Relaxed crystal structures

CsNa2BP2 (I4/mmm), relaxed in r2SCAN+rVV10:
{"group": "I4/mmm", "cell": {"a": 5.09, "c": 12.379}, "sites": [["B", "2a", 0, 0, 0], ["Cs", "2b", 0, 0, 0.5], ["Na", "4d", 0, 0.5, 0.25], ["P", "4e", 0, 0, 0.1428]]}

RbNa2BP2 (I4/mmm), relaxed in r2SCAN+rVV10:
{"group": "I4/mmm", "cell": {"a": 4.913, "c": 12.884}, "sites": [["B", "2a", 0, 0, 0], ["Rb", "2b", 0, 0, 0.5], ["Na", "4d", 0, 0.5, 0.25], ["P", "4e", 0, 0, 0.1371]]}

CsK2BP2 (I4/mmm), relaxed in r2SCAN+rVV10:
{"group": "I4/mmm", "cell": {"a": 5.316, "c": 14.217}, "sites": [["B", "2a", 0, 0, 0], ["Cs", "2b", 0, 0, 0.5], ["K", "4d", 0, 0.5, 0.25], ["P", "4e", 0, 0, 0.1244]]}

CsLi2BP2 (I4/mmm), relaxed in r2SCAN+rVV10:
{"group": "I4/mmm", "cell": {"a": 4.816, "c": 11.365}, "sites": [["B", "2a", 0, 0, 0], ["Cs", "2b", 0, 0, 0.5], ["Li", "4d", 0, 0.5, 0.25], ["P", "4e", 0, 0, 0.1556]]}

Cs3BP2 (R-3m), relaxed in r2SCAN+rVV10:
{"group": "R-3m", "cell": {"a": 6.037, "c": 19.585}, "sites": [["Cs", "3a", 0, 0, 0], ["Cs", "6c", 0, 0, 0.2217], ["B", "3b", 0, 0, 0.5], ["P", "6c", 0, 0, 0.4094]]}

K3BP2 (R-3m), relaxed in r2SCAN+rVV10:
{"group": "R-3m", "cell": {"a": 5.468, "c": 19.515}, "sites": [["K", "3a", 0, 0, 0], ["K", "6c", 0, 0, 0.2269], ["B", "3b", 0, 0, 0.5], ["P", "6c", 0, 0, 0.4089]]}

Cs2KBP2 (R-3m), relaxed in r2SCAN+rVV10:
{"group": "R-3m", "cell": {"a": 5.922, "c": 19.116}, "sites": [["K", "3a", 0, 0, 0], ["Cs", "6c", 0, 0, 0.2201], ["B", "3b", 0, 0, 0.5], ["P", "6c", 0, 0, 0.4071]]}

CsNa2BP2 (R-3m), relaxed in r2SCAN+rVV10:
{"group": "R-3m", "cell": {"a": 4.85, "c": 24.758}, "sites": [["Cs", "3a", 0, 0, 0], ["Na", "6c", 0, 0, 0.2071], ["B", "3b", 0, 0, 0.5], ["P", "6c", 0, 0, 0.4282]]}

CsNa2BP2 (Cm), relaxed in r2SCAN+rVV10:
{"group": "Cm", "cell": {"a": 8.32, "b": 5.077, "c": 8.177, "beta": 80.89}, "sites": [["B", "2a", 0, 0, 0], ["P", "2a", 0.057, 0, 0.1989], ["P", "2a", 0.9618, 0, 0.7905], ["Cs", "2a", 0.6816, 0, 0.4926], ["Na", "2a", 0.1572, 0.5, 1.0588], ["Na", "2a", 0.3139, 0, 0.8735]]}
